Relaxed point defects in La3ScO6 (R-3)

Each is one defect in a periodic cell, named by the atoms that it adds and removes. Nearby atoms may have rearranged, and its site needn't be the most stable one. Unless it was free, the lattice is the bulk crystal's, which may come from another functional.

One interstitial Se atom (La18O36Sc6Se, charge -2), loosely relaxed in r2SCAN:
61
Lattice="5.0038 -8.6668 0 -5.0038 -8.6668 0 0 0 -11.4247" pbc="T T T"
O 1.725 -12.029 -10.854
O -1.182 -13.156 -10.678
O -0.73 -9.879 -10.673
O 0.735 -1.715 -10.434
O 3.311 -8.476 -10.197
La -2.493 -5.583 -10.078
La 0.918 -8.143 -10.021
O -3.959 -7.454 -10.035
La 1.592 -3.895 -9.995
La 3.412 -10.795 -9.755
Sc -0.033 -11.686 -9.643
O -0.647 -4.329 -9.18
La -2.525 -9.135 -9.112
La -0.931 -15.155 -9.05
O -1.019 -7.176 -9.041
O 1.723 -6.081 -8.998
O 1.258 -10.228 -8.705
O 0.723 -13.413 -8.539
O -1.824 -11.413 -8.465
Sc 0.031 -5.792 -7.727
Se -0.447 -1.39 -7.297
O -2.46 -8.98 -6.873
O -0.679 -15.496 -6.686
O 0.758 -7.408 -6.554
La 1.502 -9.726 -6.386
O -1.579 -5.492 -6.427
O 1.069 -4.482 -6.351
La 1.004 -13.86 -6.231
La -2.49 -11.161 -6.146
La -1.291 -7.728 -5.334
La 2.513 -6.17 -5.276
Sc -0.095 -17.045 -5.21
O -1.021 -12.857 -5.199
La -0.841 -3.551 -5.235
O 1.776 -11.841 -5.144
O -0.52 -10.024 -5.122
O -3.459 -7.112 -4.9
O 2.82 -8.737 -4.846
O 0.693 -1.618 -4.415
Sc 0.008 -11.575 -3.881
O -0.689 -15.805 -3.678
O -1.158 -7.342 -2.982
O 1.724 -6.102 -3.046
O -0.671 -4.069 -2.993
O 0.626 -13.167 -2.604
O -1.691 -11.365 -2.562
O 1.044 -10.253 -2.534
La -3.59 -6.788 -2.546
La 2.626 -8.33 -2.444
La 0.937 -2.361 -2.207
Sc -0.024 -5.88 -1.916
La 2.428 -12.009 -1.658
La -1.541 -13.62 -1.579
La -0.918 -9.279 -1.54
O -3.339 -8.879 -1.386
O 3.887 -10.066 -1.222
O -0.631 -15.713 -1.05
O 0.718 -7.602 -0.858
O -1.926 -5.583 -0.914
O 1.196 -4.397 -0.847
Sc -4.942 -8.633 -0.031

One interstitial Se atom (La18O36Sc6Se), loosely relaxed in r2SCAN:
61
Lattice="5.0038 -8.6668 0 -5.0038 -8.6668 0 0 0 -11.4247" pbc="T T T"
O -0.576 -9.894 -10.768
O -1.149 -13.124 -10.631
O 1.935 -11.823 -10.563
O -3.956 -7.26 -10.459
O 0.588 -1.631 -10.191
O 3.326 -8.465 -10.146
La 0.961 -8.106 -9.989
La 1.507 -3.888 -9.964
La -2.482 -5.431 -9.928
Sc 0.035 -11.608 -9.559
La -2.419 -9.097 -9.564
La -0.903 -15.041 -9.155
O -0.995 -7.091 -9.088
La 3.488 -10.613 -8.99
O 1.702 -6.051 -8.911
O -0.646 -4.185 -8.876
O -1.889 -11.342 -8.6
O 1.141 -10.077 -8.461
O 0.663 -13.308 -8.413
Sc -0.037 -5.812 -7.65
Se -3.927 -8.005 -7.322
O -2.283 -8.986 -7.201
O -0.875 -15.531 -6.75
O 3.666 -10.194 -6.637
O 1.019 -4.405 -6.376
La -2.435 -11.212 -6.275
O 0.546 -7.329 -6.289
O -1.712 -5.542 -6.311
La 1.389 -9.609 -6.162
La 0.867 -13.876 -6.117
Sc 4.727 -8.705 -5.312
La 2.353 -6.074 -5.278
La -0.967 -3.501 -5.295
O -1.115 -12.857 -5.159
La -1.596 -7.696 -5.214
O 1.624 -11.817 -5.116
O -0.715 -9.973 -5.007
O 0.731 -1.721 -4.685
O 2.886 -8.387 -4.574
O -4.005 -7.255 -4.395
Sc -0.029 -11.586 -3.809
O 1.827 -6.014 -2.984
O -0.726 -4.015 -2.995
O -1.198 -7.239 -2.95
O 0.626 -13.15 -2.495
O -1.705 -11.366 -2.516
O 1.035 -10.253 -2.522
La 0.931 -2.348 -2.362
La 2.448 -8.293 -2.289
La -3.488 -6.719 -2.169
Sc -0.03 -5.75 -1.891
La -0.917 -9.27 -1.593
La -1.552 -13.532 -1.485
La 2.459 -11.896 -1.46
O 3.943 -10.009 -1.411
O -0.716 -15.799 -1.346
O -3.291 -9.001 -1.256
O 0.674 -7.522 -0.831
O -1.853 -5.459 -0.793
O 1.16 -4.279 -0.835
Sc 4.937 -8.718 -0.056

One interstitial Se atom (La18O36Sc6Se, charge +2), loosely relaxed in r2SCAN:
61
Lattice="5.0038 -8.6668 0 -5.0038 -8.6668 0 0 0 -11.4247" pbc="T T T"
O 1.712 -11.895 -10.695
O -1.214 -13.031 -10.575
O -0.808 -9.757 -10.559
O 3.242 -8.191 -10.325
O 0.666 -1.487 -10.223
O -3.994 -7.256 -10.098
La 0.804 -7.99 -9.949
La -2.553 -5.421 -9.894
La 1.586 -3.731 -9.937
La 3.285 -10.413 -9.785
Sc -0.062 -11.535 -9.503
La -1.009 -14.994 -9.037
La -2.618 -9.015 -8.993
O -1.113 -7.037 -8.887
O 1.579 -5.916 -8.913
O -0.714 -3.853 -8.67
O 1.226 -10.037 -8.585
O 0.661 -13.296 -8.415
O -1.846 -11.284 -8.377
O 3.999 -9.792 -7.458
Sc 0.03 -5.925 -7.498
Se -0.185 -2.726 -7.28
O -0.665 -15.589 -6.745
O -3.063 -8.997 -6.672
O 0.702 -7.49 -6.364
La 1.647 -9.737 -6.261
O -1.667 -5.727 -6.263
La 0.947 -13.909 -6.166
O 1.036 -4.612 -6.196
La -2.408 -11.299 -6.078
Sc -4.927 -8.627 -5.657
O -0.507 -10.077 -5.208
La -1.464 -7.888 -5.227
La 2.532 -6.232 -5.21
O -0.992 -12.975 -5.087
O 1.805 -11.862 -5.07
La -0.956 -3.97 -4.85
O 3.145 -8.531 -4.69
O 0.52 -1.942 -4.734
O -3.806 -7.254 -4.615
Sc 0.04 -11.578 -3.819
O -1.125 -7.197 -2.981
O 1.86 -6.08 -2.938
O -0.683 -4.043 -2.65
O -1.722 -11.314 -2.588
O 0.642 -13.146 -2.535
O 1.013 -10.234 -2.492
La -3.422 -6.682 -2.362
La 2.524 -8.359 -2.326
La 0.915 -2.295 -2.277
Sc 0.023 -5.831 -1.74
La -1.535 -13.525 -1.472
La 2.39 -11.952 -1.474
O -0.604 -15.758 -1.44
La -0.948 -9.278 -1.437
O -3.338 -8.877 -1.381
O 3.883 -10.032 -1.098
O 0.693 -7.599 -0.809
O 1.234 -4.271 -0.755
O -1.875 -5.567 -0.701
Sc 0.07 -17.179 -0.07

One interstitial Se atom (La18O36Sc6Se, charge +4), relaxed in r2SCAN:
61
Lattice="5.0038 -8.6668 0 -5.0038 -8.6668 0 0 0 -11.4247" pbc="T T T"
Sc -0.002 -0.003 -11.39
O -1.215 -12.941 -10.69
O 1.809 -11.913 -10.688
O -0.587 -9.814 -10.692
O 3.329 -8.417 -10.051
O 0.608 -1.581 -10.051
La 0.977 -8.04 -9.957
O -3.948 -7.355 -10.029
La -2.453 -5.494 -9.955
La 1.466 -3.803 -9.954
Sc -0.001 -11.558 -9.568
La -0.974 -14.83 -9.398
La 3.314 -10.764 -9.386
La -2.344 -9.089 -9.402
O -1.015 -7.159 -8.883
O 1.699 -5.969 -8.874
O -0.688 -4.217 -8.88
O 0.645 -13.329 -8.485
O -1.865 -11.236 -8.484
O 1.209 -10.106 -8.479
Se 0.001 -0.002 -7.813
Sc -0.002 -5.783 -7.603
O -0.564 -15.928 -6.948
O 4.07 -9.861 -6.934
O -3.501 -8.879 -6.946
O 0.644 -7.345 -6.254
O -1.683 -5.558 -6.264
O 1.034 -4.437 -6.258
La 0.978 -13.811 -6.211
La -2.446 -11.273 -6.211
La 1.465 -9.578 -6.203
O -1.041 -12.931 -5.254
O -0.672 -9.969 -5.253
O 1.716 -11.768 -5.248
La -1.483 -7.691 -5.193
La 2.398 -6.106 -5.189
La -0.913 -3.552 -5.183
Sc 0 -0.001 -5.092
O 3.115 -8.402 -4.55
O -3.833 -7.16 -4.55
O 0.718 -1.768 -4.551
Sc 0.003 -11.554 -3.873
O -1.163 -7.258 -2.982
O 1.862 -6.041 -2.98
O -0.696 -4.032 -2.976
O 0.633 -13.133 -2.621
O -1.683 -11.313 -2.628
O 1.057 -10.22 -2.623
La 2.505 -8.302 -2.226
La -3.445 -6.683 -2.224
La 0.941 -2.339 -2.225
Sc 0 -5.778 -1.865
La -0.89 -9.266 -1.55
La -1.537 -13.474 -1.55
La 2.436 -11.933 -1.547
O -0.636 -15.719 -1.174
O 3.929 -10.02 -1.19
O -3.281 -8.918 -1.166
O 0.707 -7.529 -0.816
O -1.872 -5.518 -0.813
O 1.165 -4.287 -0.815

One interstitial Se atom (La18O36Sc6Se, charge -1, atomic moments summing to 0.8 μB), loosely relaxed in r2SCAN:
61
Lattice="5.0038 -8.6668 0 -5.0038 -8.6668 0 0 0 -11.4247" pbc="T T T"
O -0.555 -9.919 -10.795
O -1.131 -13.153 -10.629
O 1.948 -11.843 -10.555
O -3.933 -7.276 -10.456
O 3.335 -8.463 -10.159
O 0.626 -1.632 -10.201
La 0.969 -8.118 -10.01
La 1.508 -3.88 -9.971
La -2.497 -5.459 -9.921
Sc 0.04 -11.633 -9.581
La -2.332 -9.128 -9.466
La -0.918 -15.057 -9.09
O -0.965 -7.071 -9.125
La 3.51 -10.6 -8.989
O 1.689 -6.054 -8.937
O -0.649 -4.173 -8.895
O -1.887 -11.416 -8.61
O 1.16 -10.084 -8.487
O 0.663 -13.318 -8.42
Sc -0.039 -5.795 -7.664
Se -3.975 -8.093 -7.446
O -1.762 -9.138 -7.157
O -1.072 -15.344 -6.677
O 3.593 -10.161 -6.639
O -1.749 -5.514 -6.357
O 0.965 -4.35 -6.397
La -2.417 -11.157 -6.253
O 0.532 -7.284 -6.284
La 1.295 -9.59 -6.181
La 0.805 -13.904 -6.121
Sc 4.672 -8.669 -5.369
La -1.646 -7.695 -5.294
La -1.02 -3.472 -5.316
La 2.274 -6.014 -5.23
O -1.141 -12.808 -5.113
O 1.578 -11.811 -5.135
O -0.698 -9.927 -4.795
O 0.677 -1.672 -4.69
O 2.84 -8.382 -4.579
O -4.037 -7.21 -4.459
Sc -0.022 -11.595 -3.78
O -1.196 -7.223 -2.976
O -0.721 -4.028 -3.022
O 1.838 -6.026 -2.922
O 0.638 -13.168 -2.47
O -1.706 -11.392 -2.457
O 1.068 -10.282 -2.451
La 0.933 -2.355 -2.376
La 2.47 -8.318 -2.29
La -3.474 -6.722 -2.212
Sc -0.032 -5.768 -1.894
La -0.918 -9.264 -1.635
La -1.544 -13.55 -1.462
O -0.691 -15.819 -1.366
La 2.476 -11.916 -1.437
O 3.964 -10.03 -1.397
O -3.291 -8.994 -1.314
O 0.676 -7.539 -0.842
O -1.851 -5.483 -0.794
O 1.146 -4.282 -0.835
Sc -0.015 -0.051 -0.041

One interstitial Se atom (La18O36Sc6Se, charge +1, atomic moments summing to 0.8 μB), loosely relaxed in r2SCAN:
61
Lattice="5.0038 -8.6668 0 -5.0038 -8.6668 0 0 0 -11.4247" pbc="T T T"
O -0.584 -9.88 -10.753
O -1.159 -13.086 -10.64
O 1.938 -11.822 -10.569
O -3.96 -7.299 -10.331
O 0.603 -1.608 -10.166
O 3.324 -8.447 -10.148
La 0.97 -8.095 -9.981
La 1.505 -3.854 -9.966
La -2.472 -5.43 -9.938
Sc 0.045 -11.589 -9.564
La -2.398 -9.101 -9.54
La -0.934 -14.989 -9.203
O -1.005 -7.108 -9.061
La 3.482 -10.619 -9.019
O 1.698 -6.023 -8.926
O -0.643 -4.188 -8.888
O -1.875 -11.296 -8.559
O 1.152 -10.078 -8.465
O 0.664 -13.297 -8.439
Sc -0.022 -5.806 -7.658
Se -4.031 -7.942 -7.321
O -2.453 -8.929 -7.102
O -0.851 -15.529 -6.767
O 3.695 -10.201 -6.634
O 1.027 -4.424 -6.352
O 0.597 -7.335 -6.315
O -1.707 -5.555 -6.329
La 0.883 -13.815 -6.16
La -2.448 -11.218 -6.245
La 1.403 -9.628 -6.172
Sc 4.666 -8.827 -5.336
La 2.379 -6.09 -5.259
La -0.969 -3.54 -5.27
O -1.104 -12.859 -5.162
La -1.497 -7.683 -5.206
O 1.629 -11.814 -5.116
O -0.702 -9.977 -5.038
O -3.921 -7.304 -4.614
O 0.696 -1.771 -4.648
O 2.896 -8.411 -4.549
Sc -0.032 -11.579 -3.804
O -1.19 -7.24 -2.952
O 1.824 -6.025 -2.978
O -0.727 -4.03 -2.977
O 0.622 -13.172 -2.536
O -1.705 -11.362 -2.514
O 1.03 -10.256 -2.512
La 2.449 -8.298 -2.259
La -3.48 -6.717 -2.265
La 0.925 -2.352 -2.322
Sc -0.032 -5.76 -1.874
La -0.923 -9.264 -1.582
La -1.556 -13.531 -1.496
La 2.449 -11.911 -1.464
O 3.942 -10.01 -1.378
O -0.67 -15.787 -1.349
O -3.291 -8.957 -1.249
O 0.669 -7.524 -0.82
O -1.911 -5.503 -0.818
O 1.149 -4.288 -0.822
Sc 4.949 -8.704 -0.047

One interstitial Se atom (La18O36Sc6Se, charge +3, atomic moments summing to 0.8 μB), loosely relaxed in r2SCAN:
61
Lattice="5.0038 -8.6668 0 -5.0038 -8.6668 0 0 0 -11.4247" pbc="T T T"
Sc -4.973 -8.658 -11.404
O -1.242 -12.907 -10.715
O 1.747 -11.903 -10.716
O -0.709 -9.754 -10.589
O 3.229 -8.378 -10.269
La 0.906 -8.017 -9.967
O -3.998 -7.353 -9.995
La -2.488 -5.486 -9.962
La 1.442 -3.744 -9.966
O 0.572 -1.519 -9.98
Sc -0.061 -11.527 -9.56
La 3.258 -10.732 -9.455
La -1.022 -14.803 -9.435
La -2.411 -9.039 -9.078
O -1.048 -7.097 -8.874
O 1.675 -5.926 -8.923
O -0.723 -4.178 -8.911
O 0.608 -13.318 -8.504
O 1.202 -10.084 -8.483
O -1.887 -11.285 -8.446
Se 4.796 -8.644 -7.944
Sc 0.003 -5.744 -7.608
O -0.578 -15.89 -6.952
O 4.088 -9.913 -6.942
O -3.089 -8.938 -6.621
O 0.69 -7.352 -6.323
O -1.668 -5.543 -6.286
O 1.048 -4.454 -6.256
La 0.987 -13.824 -6.228
La 1.523 -9.58 -6.19
La -2.438 -11.242 -6.136
O -0.997 -12.962 -5.203
O 1.738 -11.785 -5.23
O -0.571 -9.988 -5.206
Sc -4.86 -8.687 -5.216
La -1.46 -7.718 -5.232
La 2.449 -6.14 -5.215
La -0.903 -3.549 -5.201
O 3.198 -8.423 -4.588
O -3.823 -7.11 -4.563
O 0.699 -1.815 -4.524
Sc 0.035 -11.555 -3.865
O -1.172 -7.303 -2.952
O 1.865 -6.077 -3.002
O -0.703 -4.079 -2.992
O 0.642 -13.133 -2.59
O -1.681 -11.32 -2.632
O 1.072 -10.227 -2.578
La -3.436 -6.694 -2.27
La 2.535 -8.329 -2.243
La 0.931 -2.357 -2.243
Sc -0.006 -5.819 -1.881
La -1.544 -13.487 -1.575
La 2.45 -11.954 -1.554
La -0.914 -9.288 -1.495
O -0.613 -15.716 -1.209
O 3.952 -10.06 -1.173
O -3.318 -8.929 -1.242
O 0.702 -7.56 -0.835
O -1.865 -5.533 -0.802
O 1.158 -4.305 -0.822
